Relaxed surfaces of CuInSTe (Cc)

Miller indices refer to the conventional cell with roughly a = 8.3 Å, b = 8.3 Å, c = 7.2 Å, beta = 125.3°. A slab's termination, or an adsorbate's site, needn't be the most stable one. Unless it was free, the lattice is the bulk crystal's, which may come from another functional.

A (110) slab (6 Cu, 6 In, 6 S and 6 Te atoms), relaxed in r2SCAN with the first 10 atoms held:
24
Lattice="5.8709 0 0 -2.9272 6.5794 0 0 0 29.3818" pbc="T T F"
Te 2.948 3.361 11.696
Cu -1.425 5.376 12.428
S 0.168 0.638 12.806
Cu 1.18 2.594 13.45
S 0.022 4.514 13.986
In 1.514 6.463 14.609
Te 2.732 1.936 15.449
In -1.257 3.901 16.074
Te 2.949 5.973 16.954
Cu 1.503 1.408 17.685
S 2.96 4.552 7.356
Cu 4.436 3.132 7.963
Cu -2.105 6.301 8.45
S 0.094 1.843 8.763
In 1.61 3.867 9.288
Te -0.185 5.88 10.139
In 4.587 1.275 10.832
S 0.143 3.25 18.083
Cu 1.264 5.129 18.759
S 3.087 0.585 19.134
In 4.421 2.62 19.964
In 1.236 0.182 20.684
Te 2.624 4.528 20.891
Te 0.081 2.093 22.209

A (010) slab (6 Cu, 6 In, 6 S and 6 Te atoms), relaxed in r2SCAN:
24
Lattice="7.2012 0 0 -2.4283 6.7933 0 0 0 25.0191" pbc="T T F"
Te 5.476 0.105 7.059
S 0.412 3.169 7.241
In 0.802 5.457 7.782
Cu 5.632 2.537 7.998
Cu 1.763 2.816 9.023
S 4.009 3.363 9.282
In 4.096 5.897 9.451
Te 1.864 0.236 9.599
In 5.227 2.452 11.333
Te 0.609 3.556 11.329
S 2.889 6.728 11.533
Cu 0.655 6.144 11.736
Cu 4.256 6.144 13.283
S -0.712 6.728 13.486
In 1.627 2.452 13.686
Te 4.21 3.556 13.69
Te 5.465 0.236 15.421
In 0.495 5.897 15.568
S 0.408 3.363 15.737
Cu 5.363 2.816 15.996
Cu 2.032 2.537 17.021
In 4.403 5.457 17.237
S 4.013 3.169 17.779
Te 1.876 0.105 17.961

A (11-1) slab (6 Cu, 6 In, 6 S and 6 Te atoms), relaxed in r2SCAN with the first 10 atoms held:
24
Lattice="5.8709 0 0 2.9432 6.5865 0 0 0 29.6525" pbc="T T F"
Te 2.948 1.878 11.978
Cu 1.18 0.016 12.422
Te 5.675 4.61 13.101
Cu 4.446 2.507 14.027
S 5.892 0.745 14.278
In 7.557 5.295 15.047
S 3.111 3.315 15.726
In 1.514 1.421 16.209
Te 5.891 5.841 17.23
Cu 4.124 3.979 17.674
Te 2.993 0.546 7.474
Cu 1.398 2.223 8.206
Cu 4.751 5.533 9.044
S 5.773 3.461 9.115
In 4.476 1.294 9.684
S 3.079 5.977 10.466
In 7.402 4.05 10.979
Te 5.695 1.997 18.376
Cu 7.331 6.51 19.312
S 2.907 4.714 19.507
In 1.667 2.636 20.407
In 4.871 5.197 20.943
S 3.139 0.725 21.046
Te 5.989 3.362 22.582

A (20-1) slab (6 Cu, 6 In, 6 S and 6 Te atoms), relaxed in r2SCAN with the first 8 atoms held:
24
Lattice="7.2079 0 0 -2.4256 6.7875 0 0 0 25.0724" pbc="T T F"
In 1.728 2.446 11.321
S 6.548 1.605 11.366
Te 1.867 5.217 11.635
Cu 4.318 6.128 11.676
In 5.466 2.642 13.397
S -1.754 5.175 13.441
Te 2.903 1.58 13.711
Cu 0.444 5.753 13.751
Te -0.56 2.061 7.084
S 1.76 5.032 7.331
In 3.821 6.307 7.785
Cu 1.667 2.871 8.001
S 3.12 1.761 9.301
In 0.575 6.033 9.272
Cu 5.431 2.227 9.383
Te 5.296 4.889 9.62
S 1.736 4.918 15.513
In 4.101 5.814 15.497
Te -0.474 1.812 15.732
Cu 2.019 2.659 15.955
In 0.327 6.312 17.02
Cu 4.842 2.672 17.13
S 2.978 1.786 17.805
Te 5.243 5.033 17.942
